Relaxed structures from a DFT study of interstitial H in amorphous In2O3

They can include metastable forms and reference structures, such as a clean host or a free molecule. Learned potentials proposed many of the starting structures, and made any amorphous part.

A periodic cell (1 H, 72 In and 108 O atoms, charge -1), relaxed in r2SCAN:
181
Lattice="13.5484 0 0 0 13.5484 0 0 0 13.5484" pbc="T T T"
In 0.479 2.614 0.114
O 5.299 4.76 0.106
In 9.633 6.365 0.111
In 3.857 11.351 0.345
In 12.845 6.668 0.629
O 11.007 10.859 0.556
O 0.788 11.395 0.696
In 11.204 3.674 0.776
O 0.995 0.752 0.913
O 9.858 8.28 0.983
O 12.882 8.751 1.018
O 2.805 9.565 1.137
O 3.072 6.375 1.184
In 12.469 12.238 1.221
In 4.362 8.11 1.325
In 9.145 10.326 1.284
O 5.697 11.093 1.314
In 6.775 5.635 1.412
O 4.513 2.279 1.503
O 11.174 5.68 1.511
In 2.938 0.72 1.639
In 9.299 0.715 1.622
O 8.191 12.499 1.627
In 3.778 4.415 1.668
O 6.319 7.617 1.901
O 12.977 3.075 1.956
O 8.651 5.213 2.103
O 0.511 6.034 2.115
O 10.263 2.55 2.206
O 3.104 12.25 2.277
O 11.232 13.538 2.318
O 7.744 1.917 2.558
In 1.714 10.753 2.675
O 5.506 4.717 2.889
In 12.323 9.268 2.975
O 13.223 11.336 3.039
In 6.691 11.855 3.044
O 2.287 4.014 3.056
In 1.838 7.153 3.129
O 8.198 10.171 3.091
In 5.821 1.837 3.168
In 10.062 6.422 3.243
In 11.925 1.735 3.397
In 0.254 4.435 3.381
O 3.681 7.94 3.386
O 5.371 13.386 3.469
In 8.873 3.463 3.567
In 6.982 8.524 3.639
O 0.809 8.951 3.615
O 2.762 1.101 3.666
O 11.775 7.434 3.838
O 10.986 10.429 4.033
O 8.666 7.5 4.313
O 5.788 10.341 4.28
In 3.531 12.805 4.436
O 10.229 4.815 4.549
O 2.789 10.667 4.598
In 2.963 2.931 4.668
O 12.781 3.235 4.68
O 12.848 0.469 4.789
In 12.196 12.067 4.755
O 4.976 2.478 4.901
O 7.354 3.893 4.938
O 0.88 6.14 4.865
O 7.841 12.418 4.928
O 10.065 1.994 4.958
In 5.76 5.315 4.951
In 9.218 10.76 4.962
O 5.886 7.437 5.094
In 4.295 9.037 5.076
O 3.811 4.824 5.599
In 1.138 9.624 5.641
In 12.426 6.899 5.71
In 9.142 0.383 5.915
H 2.436 13.046 5.924
In 11.218 3.683 6.001
O 0.14 11.358 6.008
O 10.44 12.255 6.027
In 6.211 11.378 6.149
O 1.642 2.655 6.221
O 7.945 9.649 6.152
In 2.467 6.182 6.284
O 2.63 8.264 6.326
O 4.92 13.052 6.326
In 8.321 7.478 6.361
In 0.036 1.279 6.531
In 5.545 1.598 6.644
O 13.063 8.631 6.585
O 7.581 1.39 6.921
O 4.958 9.834 6.938
In 7.839 3.737 6.954
O 7.168 5.788 6.961
O 10.389 7.417 6.986
O 12.227 5.358 7.068
O 12.338 2.662 7.566
O 9.768 3.943 7.62
O 5.979 3.431 7.752
In 3.383 13.108 7.811
O 1.746 5.153 7.903
O 7.25 11.96 7.877
O 12.563 13.374 7.911
O 1.442 0.385 8.011
In 2.629 3.099 7.965
In 11.562 9.032 8.044
In 0.496 11.889 7.968
O 9.708 0.52 8.143
O 4.048 1.589 8.075
In 3.532 8.928 8.243
O 2.411 11.038 8.183
O 4.246 6.851 8.337
In 7.891 10.043 8.274
O 9.957 10.392 8.33
In 10.862 12.295 8.333
O 7.854 7.949 8.42
In 10.604 5.937 8.545
In 13.405 4.418 8.618
In 7.727 0.174 8.846
In 6.26 6.418 8.773
O 12.602 10.682 8.907
In 10.637 2.393 8.991
O 11.925 7.489 9.387
O 1.845 8.043 9.444
O 1.106 2.882 9.453
O 3.553 3.987 9.644
In 2.698 6.092 9.638
In 5.465 3.047 9.721
O 11.561 4.354 9.701
In 0.353 0.927 9.791
O 3.768 12.938 9.879
O 4.232 9.73 9.999
O 6.373 1.188 10.062
O 9.187 6.038 10.122
O 11.938 1.347 10.23
O 9.013 2.611 10.322
In 2.793 11.174 10.302
O 6.392 4.863 10.376
O 0.459 5.611 10.434
O 7.544 9.967 10.353
O 0.839 12.417 10.431
In 8.501 7.956 10.548
O 6.389 7.543 10.64
In 0.092 7.752 10.56
O 10.796 12.274 10.609
O 8.102 12.905 10.782
In 12.623 11.381 10.938
In 9.116 11.134 11.221
In 2.544 3.01 11.255
In 8.401 4.457 11.331
O 10.002 9.196 11.338
In 4.89 0.068 11.434
In 5.702 9.511 11.396
O 4.464 2.231 11.584
In 12.08 5.018 11.571
O 3.462 5.878 11.561
In 8.054 1.265 11.7
O 1.23 1.437 11.737
O 13.055 9.55 11.757
In 11.302 0.693 12.042
In 5.517 6.232 12.043
O 5.287 11.5 12.138
O 2.363 10.931 12.277
O 11.538 6.948 12.496
O 7.497 3.063 12.626
O 10.205 4.561 12.613
O 0.922 7.513 12.649
O 12.693 12.807 12.665
In 1.335 13.013 12.722
O 12.086 2.438 12.902
O 7.698 6.091 12.888
O 5.017 8.179 12.892
O 6.348 0.554 12.952
In 1.973 5.765 12.995
In 11.288 9.044 12.991
O 8.172 10.633 13.022
O 9.542 0.668 13.09
O 13.441 4.824 13.157
O 3.437 13.376 13.212
In 5.628 2.633 13.292
O 2.367 3.669 13.317
In 1.096 9.518 13.299
In 6.87 12.143 13.468

A periodic cell (1 H, 72 In and 108 O atoms, charge -1), relaxed in HSE06:
181
Lattice="13.5484 0 0 0 13.5484 0 0 0 13.5484" pbc="T T T"
In 0.476 2.648 0.109
O 5.3 4.766 0.103
In 9.636 6.367 0.116
In 3.837 11.353 0.341
In 12.84 6.661 0.64
O 10.994 10.832 0.579
O 0.762 11.399 0.685
In 11.185 3.676 0.792
O 1.016 0.797 0.88
O 9.83 8.287 0.935
O 12.867 8.735 1.033
O 2.792 9.571 1.127
O 3.05 6.363 1.159
In 12.437 12.215 1.218
In 4.337 8.095 1.317
In 9.124 10.307 1.264
O 5.669 11.126 1.324
In 6.773 5.659 1.411
O 4.529 2.274 1.483
O 11.155 5.684 1.518
In 2.932 0.719 1.617
In 9.285 0.719 1.617
O 8.169 12.515 1.64
In 3.78 4.426 1.661
O 12.959 3.072 1.948
O 6.292 7.627 1.918
O 8.626 5.213 2.139
O 0.479 6.034 2.147
O 10.236 2.554 2.207
O 11.23 0.015 2.282
O 3.063 12.256 2.267
O 7.725 1.895 2.599
In 1.69 10.751 2.662
O 5.483 4.769 2.865
O 2.295 3.993 3.046
In 12.304 9.252 2.988
O 13.204 11.331 3.033
In 5.79 1.748 3.147
In 1.804 7.157 3.134
O 8.212 10.151 3.083
In 6.7 11.816 3.058
In 10.049 6.384 3.278
In 11.895 1.732 3.405
In 0.266 4.405 3.369
O 3.64 7.935 3.369
O 5.369 13.322 3.497
O 2.831 1.113 3.633
In 8.842 3.45 3.583
O 0.783 8.95 3.612
In 6.992 8.503 3.655
O 11.741 7.428 3.867
O 11.006 10.409 4.084
O 8.657 7.476 4.341
O 5.811 10.306 4.296
In 3.513 12.791 4.42
O 10.213 4.78 4.561
O 2.777 10.64 4.568
In 2.989 2.923 4.659
O 12.759 3.24 4.66
O 12.832 0.467 4.797
In 12.212 12.055 4.773
O 5.003 2.463 4.878
In 5.736 5.326 4.904
O 0.873 6.134 4.865
O 7.838 12.39 4.939
O 10.054 1.981 4.953
O 7.353 3.962 4.96
In 9.224 10.763 4.965
O 5.851 7.42 5.069
In 4.285 9.021 5.057
O 3.806 4.827 5.579
In 1.144 9.602 5.627
In 12.427 6.891 5.721
In 9.138 0.378 5.915
H 2.432 13.031 5.883
In 11.217 3.674 6.008
O 0.155 11.333 6.008
O 10.442 12.274 6.009
O 1.659 2.633 6.199
O 7.979 9.64 6.166
In 6.196 11.364 6.164
In 2.448 6.164 6.265
O 2.631 8.241 6.326
In 8.366 7.486 6.394
O 4.922 13.044 6.354
In 0.037 1.278 6.529
In 5.554 1.599 6.633
O 13.076 8.614 6.579
O 7.577 1.37 6.91
O 4.921 9.831 6.911
In 7.837 3.781 6.962
O 7.219 5.826 7.029
O 10.413 7.406 7.02
O 12.235 5.35 7.076
O 12.334 2.652 7.557
O 9.77 3.931 7.622
O 6.001 3.411 7.759
In 3.391 13.116 7.82
O 1.765 5.141 7.899
O 7.253 11.947 7.877
O 12.576 13.357 7.918
O 1.441 0.369 7.999
O 4.037 1.596 8.03
In 2.613 3.081 7.96
In 0.508 11.878 7.957
O 9.703 0.519 8.143
In 11.609 9.034 8.051
In 3.543 8.922 8.247
O 2.42 11.065 8.21
In 7.958 10.066 8.278
O 10.015 10.4 8.283
In 10.867 12.313 8.343
O 4.287 6.871 8.385
O 7.885 7.988 8.445
In 13.412 4.423 8.63
In 10.624 5.941 8.572
In 7.718 0.172 8.828
In 6.292 6.454 8.803
O 12.655 10.665 8.918
In 10.632 2.395 8.994
O 1.092 2.865 9.424
O 11.951 7.5 9.397
O 1.857 8.017 9.431
O 3.541 3.956 9.649
In 2.726 6.084 9.625
In 5.474 3.064 9.721
O 11.577 4.361 9.713
In 0.337 0.916 9.777
O 3.785 12.948 9.884
O 6.378 1.202 10.044
O 4.227 9.735 10.003
O 9.201 6.054 10.141
O 11.924 1.33 10.227
O 9.034 2.634 10.337
O 7.554 9.99 10.35
In 2.811 11.194 10.315
O 6.396 4.877 10.379
O 0.465 5.606 10.435
In 8.523 7.979 10.546
O 0.835 12.436 10.465
In 0.119 7.746 10.56
O 10.802 12.232 10.589
O 6.429 7.556 10.672
O 8.135 12.937 10.754
In 12.63 11.382 10.935
In 2.544 2.973 11.245
In 9.107 11.157 11.233
In 8.406 4.466 11.338
In 4.901 0.073 11.433
O 9.986 9.215 11.36
In 5.704 9.518 11.387
O 3.479 5.91 11.544
O 4.469 2.225 11.579
In 12.08 5.016 11.589
In 8.063 1.274 11.683
O 1.215 1.438 11.712
O 13.045 9.556 11.764
In 11.324 0.738 12.065
In 5.524 6.246 12.05
O 5.285 11.498 12.145
O 2.354 10.93 12.274
O 11.538 6.942 12.512
O 7.482 3.06 12.596
O 10.205 4.569 12.627
O 0.926 7.528 12.641
O 12.667 12.822 12.677
In 1.315 13.027 12.719
O 6.354 0.555 12.933
O 12.095 2.498 12.885
O 7.701 6.074 12.921
O 5.033 8.187 12.899
In 1.98 5.778 12.954
In 11.288 9.036 12.99
O 8.166 10.689 13.027
O 9.555 0.715 13.088
O 13.455 4.856 13.158
O 3.423 13.366 13.205
In 5.626 2.647 13.275
O 2.352 3.681 13.27
In 1.083 9.528 13.293
In 6.841 12.158 13.496

A periodic cell (1 H, 72 In and 108 O atoms, charge -1), relaxed in r2SCAN:
181
Lattice="13.5484 0 0 0 13.5484 0 0 0 13.5484" pbc="T T T"
In 0.618 2.632 0.084
O 5.27 4.675 0.146
In 9.543 6.246 0.233
O 10.982 10.885 0.249
In 3.881 11.305 0.379
In 12.914 6.647 0.64
In 11.207 3.568 0.713
O 9.819 8.192 0.828
O 0.681 11.354 0.899
O 1.26 0.901 1.028
O 12.834 8.708 1.018
O 2.794 9.552 1.09
O 3.131 6.355 1.321
In 4.423 8.17 1.323
O 5.727 10.994 1.329
In 9.268 10.315 1.397
In 12.317 12.022 1.378
In 6.748 5.459 1.453
O 11.238 5.626 1.516
In 9.307 0.731 1.574
O 4.561 2.309 1.564
O 8.266 12.484 1.584
In 3.761 4.341 1.709
O 6.388 7.474 1.749
In 3.181 0.651 1.806
O 12.945 2.941 1.827
O 11.239 0.031 2.186
O 10.29 2.561 2.219
O 8.671 5.291 2.173
O 3.095 12.125 2.236
O 0.533 6.119 2.279
O 7.765 2.025 2.433
In 1.651 10.73 2.761
O 2.239 3.771 3.029
O 5.455 4.689 3.008
In 6.754 11.939 3.019
O 5.316 13.518 3.02
In 12.422 9.106 3.064
O 7.961 10.146 3.112
O 10.609 10.08 3.069
In 5.925 1.94 3.24
In 0.207 4.331 3.151
In 10.207 6.38 3.323
In 2.13 7.038 3.279
O 13.087 11.207 3.318
In 11.91 1.641 3.416
O 3.92 8.167 3.351
In 7.184 8.274 3.413
In 8.904 3.425 3.598
O 0.948 8.844 3.573
O 2.737 0.765 3.884
O 11.923 7.298 4.024
In 3.823 12.52 4.285
O 8.949 7.719 4.373
O 5.427 10.927 4.386
O 12.749 3.29 4.569
O 10.084 4.812 4.647
O 12.996 0.434 4.715
In 2.849 2.679 4.669
O 2.749 10.71 4.654
O 10.119 1.959 4.939
O 4.905 2.461 4.924
O 7.3 3.733 4.938
In 9.619 10.128 4.9
O 7.536 12.837 4.861
In 5.646 5.134 5.14
O 6.135 7.459 5.053
In 4.582 9.115 5.097
In 12.327 12.047 5.177
O 10.272 12.109 5.426
In 1.342 9.416 5.636
In 9.146 0.295 5.796
O 3.704 4.696 5.928
In 11.261 3.755 5.99
In 2.151 6.304 6.049
In 11.992 7.367 6.108
O 11.333 9.467 6.138
In 6.337 11.637 6.123
O 7.996 9.774 6.172
O 0.305 11.05 6.152
O 1.593 2.648 6.274
O 4.635 13.089 6.277
In 8.072 7.522 6.353
O 3.055 8.328 6.357
In 0.02 1.25 6.519
O 0.452 7.734 6.522
In 5.533 1.553 6.654
O 7.587 1.356 6.935
O 7.036 5.71 6.937
In 7.861 3.665 6.953
O 12.159 5.42 7.082
O 5.38 9.856 7.075
O 10.061 7.306 7.172
O 12.4 13.039 7.299
O 12.358 2.657 7.525
O 9.775 3.881 7.631
In 2.863 3.422 7.744
O 5.983 3.383 7.751
O 1.721 5.293 7.848
O 1.346 0.225 7.92
O 6.948 12.082 8.026
In 3.373 13.162 7.971
O 9.751 0.503 8.068
O 4.001 1.644 8.081
In 0.456 11.755 8.055
In 3.799 9.05 8.214
O 2.533 11.066 8.224
In 11.038 9.264 8.256
In 7.514 10.086 8.277
O 7.643 7.968 8.418
H 1.028 7.92 8.468
In 13.444 4.415 8.55
In 10.577 5.864 8.619
O 4.268 6.976 8.573
O 9.586 10.719 8.733
In 10.936 12.454 8.681
In 6.222 6.326 8.838
In 7.785 0.21 8.854
In 10.693 2.372 8.962
O 12.384 10.763 9.032
O 11.881 7.59 9.198
O 1.5 8.045 9.324
O 1.24 2.907 9.378
O 3.635 4.083 9.588
In 2.646 6.141 9.633
In 5.476 2.987 9.727
O 11.619 4.277 9.72
In 0.59 0.962 9.836
O 12.043 1.046 9.989
O 3.665 13.005 10.021
O 6.399 1.154 10.098
O 9.121 5.997 10.128
O 4.002 9.592 10.175
O 0.776 12.359 10.226
O 9.112 2.549 10.346
O 6.411 4.785 10.396
O 0.46 5.576 10.413
O 7.404 9.934 10.394
In 2.726 11.198 10.379
In 8.428 7.938 10.497
O 6.381 7.466 10.715
In 13.334 7.627 10.745
O 8.198 12.898 10.765
O 10.84 12.323 10.859
In 9.11 11.05 11.141
In 12.676 11.417 11.132
In 2.614 3.106 11.196
O 10.018 9.101 11.185
In 8.414 4.403 11.348
In 5.63 9.422 11.435
In 4.916 0.047 11.508
O 3.458 5.864 11.54
O 4.486 2.228 11.587
In 12.214 4.766 11.636
In 8.116 1.212 11.73
O 1.358 1.442 11.761
O 13.043 9.535 11.806
In 11.434 0.709 11.979
In 5.529 6.139 12.084
O 5.255 11.428 12.146
O 11.826 6.903 12.303
O 2.192 11.085 12.352
O 12.242 2.616 12.618
O 7.501 3.003 12.623
O 10.236 4.576 12.643
O 1.023 7.537 12.661
O 12.846 12.904 12.745
O 7.658 5.915 12.932
O 4.958 8.089 12.894
In 11.22 8.955 12.936
O 6.425 0.468 12.975
O 8.27 10.56 13.041
In 1.411 13.076 12.985
O 9.72 0.934 13.086
In 2.078 5.819 13.065
O 0.051 4.839 13.246
In 5.646 2.552 13.318
O 2.473 3.707 13.296
O 3.556 13.364 13.299
In 1.047 9.52 13.38
In 6.904 12.005 13.462

A periodic cell (1 H, 72 In and 108 O atoms, charge -1), relaxed in HSE06:
181
Lattice="13.5484 0 0 0 13.5484 0 0 0 13.5484" pbc="T T T"
In 0.595 2.645 0.061
O 5.262 4.672 0.149
In 9.517 6.243 0.271
O 10.99 10.857 0.304
In 3.874 11.319 0.377
In 11.216 3.593 0.735
In 12.922 6.643 0.652
O 9.789 8.202 0.769
O 0.666 11.349 0.894
O 1.249 0.918 0.981
O 12.829 8.692 1.024
O 2.796 9.569 1.061
O 3.108 6.339 1.308
In 4.394 8.156 1.317
O 5.708 11.026 1.333
In 9.263 10.3 1.404
In 12.316 12.029 1.375
O 4.56 2.294 1.539
In 6.741 5.45 1.462
O 11.23 5.648 1.523
In 9.314 0.721 1.567
O 8.256 12.491 1.621
In 3.777 4.354 1.721
In 3.139 0.662 1.779
O 12.948 2.948 1.828
O 6.344 7.446 1.774
O 11.251 0.045 2.173
O 10.279 2.56 2.203
O 8.663 5.295 2.175
O 3.064 12.148 2.212
O 0.514 6.1 2.308
O 7.771 1.994 2.481
In 1.631 10.74 2.745
O 2.267 3.755 3.026
O 5.448 4.702 3.007
In 6.76 11.883 3.046
O 5.341 13.459 3.044
In 12.404 9.102 3.059
O 10.57 10.017 3.107
O 7.932 10.092 3.073
In 5.907 1.865 3.198
In 0.241 4.297 3.157
In 2.099 7.043 3.295
O 3.875 8.188 3.335
O 13.055 11.208 3.309
In 11.887 1.648 3.425
In 10.223 6.338 3.354
In 7.206 8.22 3.409
In 8.901 3.389 3.622
O 0.929 8.858 3.562
O 2.786 0.797 3.854
O 11.902 7.313 4.048
In 3.81 12.518 4.259
O 8.921 7.622 4.377
O 5.392 10.904 4.406
O 12.745 3.286 4.564
O 10.124 4.749 4.626
O 2.678 10.771 4.624
O 12.998 0.454 4.723
In 2.902 2.694 4.674
O 10.108 1.915 4.919
O 4.955 2.438 4.896
In 9.647 10.133 4.949
O 7.562 12.733 4.892
O 7.332 3.812 4.965
O 6.118 7.433 5.034
In 5.654 5.149 5.131
In 4.605 9.068 5.087
In 12.352 12.074 5.172
O 10.307 12.106 5.431
In 1.339 9.426 5.617
In 9.138 0.265 5.789
O 3.731 4.679 5.927
In 11.288 3.763 6.009
In 2.15 6.312 6.044
In 12.003 7.362 6.125
In 6.271 11.644 6.141
O 11.316 9.43 6.185
O 8.039 9.704 6.175
O 0.263 11.02 6.169
O 1.621 2.638 6.252
O 4.614 13.097 6.278
In 8.102 7.495 6.369
O 3.058 8.363 6.356
In 0.027 1.272 6.517
O 0.458 7.748 6.512
In 5.538 1.568 6.651
O 7.58 1.331 6.906
In 7.864 3.692 6.964
O 7.027 5.729 6.977
O 12.183 5.413 7.105
O 5.399 9.84 7.059
O 10.074 7.235 7.159
O 12.408 13.054 7.317
O 12.362 2.658 7.531
O 9.78 3.869 7.625
In 2.852 3.427 7.743
O 6.019 3.355 7.773
O 1.739 5.3 7.85
O 1.338 0.24 7.916
O 3.991 1.659 8.041
In 0.458 11.769 8.046
O 6.976 12.061 8.008
In 3.358 13.19 7.969
O 9.744 0.501 8.07
In 3.828 9.07 8.203
O 2.527 11.096 8.226
In 11.079 9.279 8.281
In 7.569 10.086 8.261
O 7.673 7.977 8.433
H 1.035 7.92 8.495
In 13.453 4.433 8.576
In 10.586 5.867 8.641
O 4.284 7.004 8.591
O 9.617 10.718 8.721
In 10.937 12.465 8.687
In 7.772 0.207 8.828
In 6.234 6.364 8.861
In 10.683 2.381 8.967
O 12.402 10.78 9.033
O 11.875 7.601 9.22
O 1.229 2.9 9.36
O 1.492 8.024 9.354
O 3.625 4.067 9.598
In 2.669 6.148 9.632
In 5.49 3.009 9.739
O 11.624 4.288 9.731
In 0.549 0.967 9.816
O 12.019 1.07 10.011
O 3.701 12.998 10.002
O 6.404 1.167 10.076
O 9.137 6.012 10.156
O 4.022 9.63 10.152
O 0.771 12.377 10.213
O 9.122 2.582 10.361
O 6.41 4.81 10.397
O 0.46 5.573 10.423
O 7.411 9.95 10.383
In 2.732 11.218 10.369
In 8.445 7.957 10.496
O 6.408 7.485 10.736
O 8.235 12.929 10.721
In 13.341 7.62 10.762
O 10.855 12.31 10.855
In 9.1 11.073 11.145
In 12.69 11.418 11.119
In 2.601 3.058 11.168
O 10.005 9.128 11.199
In 8.413 4.418 11.362
In 5.635 9.441 11.425
In 4.923 0.04 11.503
O 3.478 5.93 11.534
O 4.481 2.214 11.57
In 12.19 4.788 11.649
In 8.115 1.22 11.706
O 1.333 1.428 11.728
O 13.038 9.542 11.81
In 11.427 0.706 11.993
In 5.538 6.169 12.1
O 5.259 11.433 12.16
O 11.854 6.913 12.301
O 2.168 11.098 12.328
O 12.218 2.618 12.64
O 7.475 2.997 12.591
O 10.233 4.598 12.672
O 1.029 7.539 12.676
O 12.84 12.9 12.735
O 4.991 8.117 12.906
In 11.22 8.954 12.933
O 6.424 0.468 12.951
In 2.081 5.813 13.033
O 7.644 5.895 12.957
O 8.287 10.632 13.048
In 1.4 13.081 12.957
O 9.699 0.901 13.074
O 2.438 3.707 13.224
O 0.031 4.846 13.247
In 5.628 2.56 13.289
O 3.538 13.364 13.282
In 1.041 9.525 13.375
In 6.894 12.025 13.499

A periodic cell (72 In and 108 O atoms), relaxed in r2SCAN:
180
Lattice="13.5484 0 0 0 13.5484 0 0 0 13.5484" pbc="T T T"
In 0.558 2.677 0.064
O 5.287 4.693 0.084
In 9.646 6.293 0.114
O 10.903 10.889 0.196
In 3.765 11.368 0.322
In 12.907 6.673 0.63
In 11.156 3.548 0.681
O 0.604 11.412 0.842
O 9.809 8.207 0.874
O 1.146 0.915 0.994
O 12.807 8.751 0.993
O 3.208 6.396 1.123
O 2.693 9.44 1.136
In 6.814 5.444 1.344
In 4.845 8.674 1.342
O 5.566 10.79 1.326
In 12.211 12.079 1.29
In 9.215 10.279 1.372
O 4.516 2.349 1.54
O 11.288 5.58 1.519
In 9.24 0.733 1.581
O 8.168 12.469 1.6
In 3.083 0.758 1.723
In 3.769 4.442 1.679
O 6.518 7.466 1.705
O 12.92 3.008 1.814
O 8.697 5.277 2.147
O 3.069 12.221 2.148
O 11.177 0.058 2.186
O 10.261 2.559 2.208
O 0.63 6.288 2.272
O 7.723 2.019 2.443
In 2.211 7.662 2.49
In 1.482 11.021 2.759
O 2.186 3.845 2.928
O 5.534 4.641 2.905
In 12.352 9.149 3.032
In 0.174 4.473 3.07
O 7.875 10.105 3.059
O 10.533 10.109 3.072
In 6.742 11.906 3.1
O 5.374 13.523 3.064
In 5.859 2.009 3.23
In 10.253 6.331 3.268
O 4.045 8.277 3.292
O 12.95 11.298 3.267
In 11.915 1.692 3.385
In 7.377 8.147 3.372
O 0.928 9.025 3.439
In 8.886 3.432 3.577
O 2.781 0.916 3.802
O 11.957 7.292 3.933
In 3.788 12.631 4.241
O 9.073 7.681 4.397
O 5.32 10.955 4.43
O 12.766 3.384 4.515
In 2.81 2.848 4.61
O 10.068 4.812 4.646
O 2.468 11.066 4.624
O 13.003 0.47 4.688
O 10.124 1.949 4.931
O 4.857 2.603 4.938
O 7.289 3.721 4.917
In 9.632 10.124 4.942
O 7.566 12.734 4.921
In 5.683 5.168 5.008
O 6.229 7.396 4.98
In 4.814 9.021 5.13
In 12.325 12.084 5.173
O 3.619 5.055 5.447
In 1.37 9.445 5.498
O 10.286 12.082 5.54
In 9.132 0.296 5.803
In 11.261 3.756 5.965
In 12.085 7.31 6.021
O 0.651 7.488 5.976
O 11.369 9.359 6.074
O 7.987 9.677 6.128
O 3.106 8.478 6.237
O 0.133 10.866 6.196
In 6.221 11.695 6.171
O 1.629 2.628 6.256
O 4.59 13.166 6.265
In 2.449 6.459 6.404
In 8.153 7.466 6.354
In 0.01 1.262 6.506
In 5.474 1.626 6.645
O 7.53 1.367 6.921
In 7.833 3.664 6.941
O 7.044 5.701 6.889
O 12.173 5.43 7.067
O 5.377 9.825 7.113
O 10.116 7.294 7.171
O 12.416 13.047 7.277
O 12.354 2.673 7.502
O 9.761 3.881 7.61
O 5.924 3.437 7.733
O 1.335 0.243 7.921
In 2.66 3.2 7.943
O 1.76 5.175 7.881
O 9.717 0.492 8.031
In 0.439 11.73 8.021
O 6.917 12.067 8.046
In 3.357 13.143 7.982
O 4.006 1.616 8.15
In 3.658 9.039 8.248
In 11.034 9.22 8.191
In 7.481 10.046 8.218
O 2.502 11.084 8.202
O 4.194 6.88 8.277
O 7.65 7.927 8.394
In 13.408 4.459 8.563
In 10.583 5.871 8.615
O 9.567 10.664 8.626
In 10.876 12.395 8.576
In 7.754 0.212 8.845
In 6.181 6.32 8.766
In 10.668 2.375 8.936
O 12.35 10.754 8.985
O 11.946 7.603 9.17
O 1.13 2.881 9.426
O 1.808 8.089 9.353
O 3.574 4.039 9.65
In 2.672 6.159 9.635
In 5.463 3.013 9.727
O 11.598 4.289 9.717
In 0.519 0.91 9.835
O 11.994 1.049 9.963
O 3.607 13.014 10.037
O 6.378 1.172 10.087
O 9.153 6.008 10.142
O 4.123 9.743 10.103
O 0.743 12.318 10.226
O 9.091 2.523 10.328
O 6.414 4.806 10.344
O 7.416 9.931 10.344
O 0.425 5.644 10.389
In 2.695 11.191 10.375
In 0.037 7.782 10.484
In 8.386 7.921 10.472
O 6.296 7.483 10.622
O 10.766 12.326 10.777
O 8.126 12.889 10.763
In 12.585 11.409 11.074
In 2.598 3.025 11.239
O 9.961 9.111 11.184
In 9.062 11.057 11.152
In 8.396 4.398 11.315
In 5.672 9.496 11.408
In 4.906 0.063 11.485
O 3.509 5.971 11.514
O 4.49 2.22 11.592
In 12.169 4.885 11.619
In 8.079 1.203 11.727
O 1.303 1.409 11.739
O 13.025 9.531 11.738
In 11.366 0.738 11.941
In 5.536 6.225 12.099
O 5.223 11.485 12.18
O 2.184 11.062 12.365
O 11.584 6.868 12.468
O 12.21 2.609 12.606
O 7.491 3.008 12.611
O 10.201 4.518 12.61
O 0.929 7.538 12.635
O 12.761 12.901 12.69
O 7.699 5.968 12.866
O 5.066 8.215 12.908
In 11.199 8.956 12.896
In 1.325 13.098 12.939
O 6.389 0.468 12.998
In 2.064 5.84 12.962
O 8.164 10.548 13.039
O 9.669 0.888 13.088
O 2.433 3.717 13.249
O 0.031 4.876 13.21
O 3.472 13.42 13.243
In 5.639 2.566 13.319
In 0.984 9.537 13.352
In 6.827 12.001 13.515
